Relaxed structures from a DFT study of Mo substituting for Si at the coincidence interface of tetragonal MoSi2(110) with Ti(0001)

They can include metastable forms and reference structures, such as a clean host or a free molecule. Learned potentials proposed many of the starting structures, and made any amorphous part.

A periodic cell (Mo24Si48Ti36), relaxed in r2SCAN with the first 21 atoms held:
108
Lattice="9.0347 0 0 4.4959 7.8367 0 -0.3944 -0.2284 22.7739" pbc="T T T"
Ti 10.515 4.364 19.083
Ti 2.944 1.772 19.324
Ti 8.995 6.924 19.324
Ti 9.066 1.795 19.374
Ti 4.445 4.382 19.382
Ti 7.566 4.385 19.374
Ti 12.007 6.927 19.382
Ti 5.987 1.741 19.536
Ti 5.987 6.974 19.546
Si 1.507 1.673 21.552
Si 3.768 3.001 21.553
Si 8.192 3.019 21.574
Mo 10.505 4.358 21.635
Si 3.793 5.704 21.577
Si 8.194 5.726 21.552
Si 10.471 7.027 21.553
Mo 8.253 0.445 21.748
Mo 5.99 4.352 21.748
Mo 3.745 0.443 21.766
Si 5.981 1.738 21.974
Si 6.003 6.984 21.979
Si 9.787 3.942 1.083
Si 12.014 5.232 1.084
Si 3.04 0.034 1.239
Si 7.528 0.01 1.157
Si 5.24 1.308 1.239
Si 9.781 1.329 1.158
Mo 3.002 2.631 1.156
Mo 7.544 2.642 1.214
Si 5.253 3.938 1.157
Si 7.517 5.236 1.158
Mo 5.227 6.533 1.212
Mo 9.77 6.545 1.156
Mo 8.656 0.668 3.444
Si 1.885 1.989 3.424
Si 4.115 3.28 3.424
Si 8.645 3.28 3.449
Mo 6.386 4.588 3.444
Mo 10.901 4.586 3.423
Si 4.12 5.891 3.436
Si 8.658 5.894 3.424
Si 6.364 7.191 3.446
Si 10.887 7.186 3.424
Mo 4.141 0.67 3.453
Si 6.414 1.987 3.459
Si 3.026 0.024 5.692
Si 7.538 0.029 5.714
Si 0.732 1.321 5.714
Si 5.27 1.324 5.702
Mo 3.005 2.627 5.693
Mo 7.524 2.629 5.714
Si 5.275 3.935 5.714
Si 9.779 3.935 5.688
Si 2.976 5.228 5.678
Si 7.505 5.225 5.714
Mo 5.249 6.544 5.683
Mo 9.769 6.547 5.693
Mo 4.162 0.682 7.924
Mo 10.88 4.573 7.922
Si 4.149 5.907 7.898
Si 6.349 7.181 7.897
Mo 8.654 0.67 7.981
Si 1.872 1.979 7.979
Si 4.137 3.277 7.981
Mo 6.387 4.584 7.981
Si 8.643 5.886 7.979
Si 10.896 7.205 7.98
Si 6.409 1.983 8.054
Si 8.637 3.273 8.054
Si 2.99 0.004 9.932
Si 3.013 5.249 9.937
Mo 5.249 6.544 10.143
Mo 3.004 2.635 10.162
Mo 9.776 6.541 10.162
Si 5.2 1.281 10.337
Mo 7.524 2.628 10.275
Si 9.837 3.967 10.339
Si 7.557 -0.041 10.361
Si 0.801 1.261 10.36
Si 5.226 3.987 10.362
Si 7.487 5.315 10.362
Ti 3.016 0.007 12.364
Ti 3.01 5.243 12.376
Ti 6.024 0.062 12.535
Ti 1.423 2.601 12.541
Ti 4.548 2.604 12.531
Ti 8.966 5.194 12.539
Ti 0 0.066 12.588
Ti 6.05 5.215 12.591
Ti 7.511 2.624 12.828
Ti 10.557 4.387 14.726
Ti 3.003 1.688 14.755
Ti 4.47 4.363 14.775
Ti 6.035 7.002 14.808
Ti 8.953 7.015 14.758
Ti 12.007 6.952 14.771
Ti 5.965 1.729 14.878
Ti 9.017 1.727 14.88
Ti 7.489 4.376 14.877
Ti 1.509 2.611 17.033
Ti 3.027 5.26 17.037
Ti 9.007 5.259 17.034
Ti 2.955 -0.012 17.104
Ti 6.025 0.032 17.139
Ti 4.522 2.62 17.141
Ti 0.039 -0.029 17.154
Ti 7.47 2.602 17.187
Ti 5.991 5.299 17.153

A slab (Mo25Si47Ti36, net moment 10 μB), relaxed in r2SCAN with the first 21 atoms held:
108
Lattice="9.0347 0 0 4.4959 7.8367 0 0 0 33.43" pbc="T T F"
Ti 10.516 4.363 13.016
Ti 2.945 1.771 13.257
Ti 9.066 1.794 13.306
Ti 4.446 4.381 13.315
Ti 7.566 4.384 13.306
Ti 8.995 6.923 13.257
Ti 12.007 6.926 13.315
Ti 5.987 1.74 13.469
Ti 5.987 6.973 13.479
Si 1.507 1.672 15.484
Si 3.769 3 15.485
Si 8.193 3.018 15.507
Si 3.794 5.703 15.51
Si 8.194 5.725 15.484
Si 10.472 7.026 15.485
Mo 10.506 4.357 15.568
Mo 3.746 0.442 15.699
Mo 8.253 0.444 15.681
Mo 5.991 4.351 15.681
Si 5.982 1.737 15.907
Si 6.004 6.983 15.912
Ti 3.001 0.01 6.517
Ti 6.014 0.015 6.548
Ti 4.504 2.624 6.549
Ti 7.512 2.623 6.514
Ti 12.032 5.24 6.509
Ti 9.027 0.012 6.553
Ti 10.522 2.612 6.559
Ti 6 5.237 6.553
Ti 9.003 5.243 6.56
Ti 3.012 1.719 8.691
Ti 6.026 1.763 8.713
Ti 8.969 1.753 8.699
Ti 7.483 4.321 8.697
Ti 4.483 4.367 8.692
Ti 10.544 4.378 8.664
Ti 6.007 6.984 8.717
Ti 8.985 7.01 8.693
Ti 12.01 6.965 8.689
Ti 10.521 2.594 10.977
Ti 8.984 5.247 10.976
Ti 3.027 5.26 11.003
Ti 6.027 0.051 11.085
Ti 4.54 2.613 11.084
Ti 7.479 2.606 11.107
Ti 6.004 5.293 11.096
Ti 4.537 7.821 11.096
Ti 7.44 7.816 11.079
Si 9.394 3.713 17.792
Si 11.622 5.003 17.792
Si 4.845 1.078 17.947
Si 9.387 1.099 17.863
Mo 2.608 2.402 17.863
Mo 7.149 2.414 17.92
Si 4.858 3.709 17.863
Si 7.124 5.008 17.864
Mo 4.833 6.303 17.92
Mo 9.376 6.316 17.862
Si 7.14 7.64 17.949
Si 11.629 7.617 17.864
Mo 8.261 0.44 20.145
Si 1.487 1.758 20.129
Si 3.719 3.051 20.128
Mo 10.508 4.358 20.134
Si 8.263 5.666 20.131
Si 10.493 6.957 20.128
Mo 3.743 0.44 20.165
Si 6.014 1.755 20.164
Si 8.256 3.053 20.151
Mo 5.991 4.359 20.151
Si 3.727 5.664 20.155
Si 5.968 6.962 20.162
Si 4.865 1.091 22.421
Si 9.377 1.087 22.415
Mo 2.605 2.397 22.401
Mo 7.132 2.394 22.407
Si 4.873 3.711 22.4
Si 9.39 3.712 22.403
Si 7.115 5.008 22.404
Si 11.626 5.003 22.407
Mo 4.85 6.322 22.407
Mo 9.375 6.318 22.404
Si 7.115 7.624 22.418
Si 11.64 7.629 22.394
Mo 5.993 4.359 24.631
Mo 10.513 4.366 24.649
Mo 3.752 0.44 24.651
Mo 8.272 0.447 24.686
Si 1.501 1.758 24.689
Si 6.007 1.759 24.684
Si 3.725 3.046 24.663
Si 8.253 3.055 24.719
Si 3.742 5.664 24.683
Si 8.261 5.673 24.676
Si 5.984 6.966 24.72
Si 10.502 6.97 24.695
Mo 2.613 2.402 26.839
Mo 9.381 6.321 26.823
Si 4.859 1.06 26.921
Mo 7.131 2.409 26.857
Si 4.89 3.719 26.859
Si 7.116 5.01 26.887
Si 11.602 5.017 26.919
Mo 4.867 6.316 26.857
Mo 9.38 1.088 27.036
Si 9.416 3.74 27.052
Si 7.159 7.636 27.053
Si 11.644 7.632 27.073

A slab (Mo25Si47Ti36, net moment 5.1 μB), relaxed in r2SCAN with the first 21 atoms held:
108
Lattice="9.0347 0 0 4.4959 7.8367 0 0 0 33.43" pbc="T T F"
Ti 10.516 4.363 13.016
Ti 2.945 1.771 13.257
Ti 9.066 1.794 13.306
Ti 4.446 4.381 13.315
Ti 7.566 4.384 13.306
Ti 8.995 6.923 13.257
Ti 12.007 6.926 13.315
Ti 5.987 1.74 13.469
Ti 5.987 6.973 13.479
Si 1.507 1.672 15.484
Si 3.769 3 15.485
Si 8.193 3.018 15.507
Si 3.794 5.703 15.51
Si 8.194 5.725 15.484
Si 10.472 7.026 15.485
Mo 10.506 4.357 15.568
Mo 3.746 0.442 15.699
Mo 8.253 0.444 15.681
Mo 5.991 4.351 15.681
Si 5.982 1.737 15.907
Si 6.004 6.983 15.912
Mo 1.211 1.698 4.904
Ti 7.733 2.556 6.445
Ti 9.014 5.238 6.443
Ti 2.881 0.128 6.483
Ti 4.368 2.615 6.455
Ti 12.04 5.257 6.458
Ti 5.98 0.014 6.603
Ti 9.085 0.109 6.552
Ti 6.003 5.207 6.616
Ti 10.529 2.66 6.945
Ti 6.017 1.876 8.651
Ti 4.405 4.305 8.679
Ti 7.603 4.277 8.665
Ti 10.523 4.569 8.712
Ti 8.899 6.938 8.654
Ti 12.075 6.947 8.677
Ti 3.176 1.662 8.828
Ti 5.994 7.027 8.751
Ti 8.861 1.665 8.891
Ti 10.54 2.628 10.916
Ti 6.023 0.051 11.02
Ti 8.969 5.241 10.993
Ti 3.037 5.264 11.015
Ti 4.574 2.613 11.108
Ti 7.438 2.615 11.128
Ti 6.016 5.27 11.051
Ti 4.546 7.77 11.128
Ti 7.424 7.782 11.101
Si 9.394 3.713 17.792
Si 11.622 5.004 17.795
Si 4.845 1.078 17.948
Si 9.388 1.1 17.866
Mo 2.608 2.402 17.858
Mo 7.15 2.414 17.919
Si 4.857 3.709 17.865
Si 7.124 5.008 17.865
Mo 4.833 6.304 17.919
Mo 9.375 6.316 17.858
Si 7.139 7.64 17.949
Si 11.629 7.617 17.863
Mo 8.261 0.44 20.143
Si 1.489 1.76 20.131
Si 3.72 3.052 20.134
Mo 5.99 4.359 20.145
Mo 10.51 4.358 20.129
Si 8.261 5.665 20.13
Si 10.495 6.959 20.131
Mo 3.743 0.443 20.161
Si 6.015 1.755 20.164
Si 8.256 3.054 20.154
Si 3.727 5.665 20.154
Si 5.969 6.963 20.165
Si 4.867 1.092 22.414
Si 9.381 1.09 22.402
Mo 2.603 2.397 22.406
Mo 7.126 2.409 22.399
Si 4.87 3.71 22.411
Si 9.387 3.708 22.411
Si 7.11 5.006 22.407
Si 11.627 5.006 22.399
Mo 4.859 6.31 22.399
Mo 9.37 6.316 22.384
Si 7.11 7.625 22.425
Si 11.643 7.632 22.423
Mo 3.75 0.437 24.638
Mo 8.236 0.426 24.604
Mo 5.989 4.358 24.649
Mo 10.509 4.367 24.635
Si 1.476 1.744 24.729
Si 6.018 1.76 24.697
Si 3.71 3.038 24.696
Si 8.261 3.017 24.723
Si 3.748 5.674 24.696
Si 8.25 5.667 24.665
Si 5.954 6.994 24.724
Si 10.496 6.968 24.658
Mo 9.394 6.33 26.792
Si 4.859 1.061 26.898
Mo 2.596 2.393 26.856
Mo 7.126 2.427 26.869
Si 4.874 3.712 26.883
Si 9.395 3.764 26.933
Si 7.145 5.027 26.896
Si 11.602 5.018 26.897
Mo 4.879 6.304 26.869
Si 7.169 7.608 26.935
Si 11.65 7.636 26.858

A slab (Mo24Si48Ti36, net moment 10 μB), relaxed in r2SCAN with the first 21 atoms held:
108
Lattice="9.0347 0 0 4.4959 7.8367 0 0 0 33.43" pbc="T T F"
Ti 10.516 4.363 13.016
Ti 2.945 1.771 13.257
Ti 9.066 1.794 13.306
Ti 4.446 4.381 13.315
Ti 7.566 4.384 13.306
Ti 8.995 6.923 13.257
Ti 12.007 6.926 13.315
Ti 5.987 1.74 13.469
Ti 5.987 6.973 13.479
Si 1.507 1.672 15.484
Si 3.769 3 15.485
Si 8.193 3.018 15.507
Si 3.794 5.703 15.51
Si 8.194 5.725 15.484
Si 10.472 7.026 15.485
Mo 10.506 4.357 15.568
Mo 3.746 0.442 15.699
Mo 8.253 0.444 15.681
Mo 5.991 4.351 15.681
Si 5.982 1.737 15.907
Si 6.004 6.983 15.912
Ti 2.994 0.016 6.516
Ti 6.01 0.021 6.542
Ti 4.499 2.627 6.545
Ti 7.506 2.63 6.513
Ti 5.997 5.244 6.547
Ti 12.025 5.247 6.509
Ti 9.022 0.016 6.55
Ti 10.52 2.619 6.552
Ti 8.996 5.244 6.556
Ti 3.007 1.726 8.69
Ti 6.02 1.764 8.711
Ti 8.969 1.759 8.693
Ti 7.476 4.328 8.697
Ti 4.481 4.37 8.687
Ti 10.537 4.38 8.662
Ti 6 6.986 8.716
Ti 8.983 7.013 8.688
Ti 12.004 6.973 8.689
Ti 10.517 2.595 10.977
Ti 3.026 5.26 11.002
Ti 8.982 5.251 10.976
Ti 6.022 0.053 11.084
Ti 4.538 2.618 11.083
Ti 7.479 2.606 11.107
Ti 5.999 5.295 11.096
Ti 4.536 7.825 11.095
Ti 7.44 7.816 11.078
Si 9.394 3.714 17.791
Si 11.621 5.004 17.791
Si 4.844 1.079 17.946
Si 9.387 1.1 17.863
Mo 2.608 2.403 17.864
Mo 7.149 2.414 17.922
Si 4.858 3.71 17.862
Si 7.123 5.009 17.863
Mo 4.833 6.306 17.922
Mo 9.376 6.317 17.864
Si 7.14 7.641 17.948
Si 11.629 7.618 17.863
Si 1.489 1.762 20.13
Si 3.72 3.054 20.129
Mo 10.508 4.361 20.135
Si 8.262 5.667 20.13
Si 10.492 6.959 20.129
Mo 3.743 0.443 20.165
Mo 8.26 0.442 20.151
Si 6.014 1.757 20.161
Si 8.255 3.056 20.151
Mo 5.99 4.361 20.151
Si 3.726 5.665 20.152
Si 5.968 6.964 20.161
Si 4.865 1.093 22.416
Si 9.38 1.093 22.405
Mo 2.608 2.402 22.405
Mo 7.128 2.404 22.41
Si 4.87 3.713 22.405
Si 9.392 3.715 22.402
Si 7.111 5.01 22.405
Si 11.624 5.008 22.402
Mo 4.853 6.319 22.41
Mo 9.373 6.321 22.405
Si 7.116 7.63 22.416
Si 11.636 7.63 22.405
Mo 3.742 0.444 24.655
Mo 8.26 0.444 24.653
Si 1.496 1.76 24.689
Si 6.015 1.76 24.692
Si 3.719 3.047 24.689
Si 8.238 3.047 24.691
Mo 5.991 4.362 24.653
Mo 10.508 4.362 24.653
Si 3.743 5.677 24.691
Si 8.262 5.678 24.689
Si 5.966 6.964 24.692
Si 10.485 6.965 24.689
Mo 2.608 2.404 26.846
Mo 7.126 2.404 26.847
Mo 4.855 6.321 26.847
Mo 9.373 6.321 26.846
Si 4.842 1.081 26.925
Si 9.359 1.081 26.924
Si 4.891 3.725 26.923
Si 9.408 3.726 26.924
Si 7.09 5 26.923
Si 11.607 4.999 26.924
Si 7.139 7.644 26.925
Si 11.656 7.644 26.923
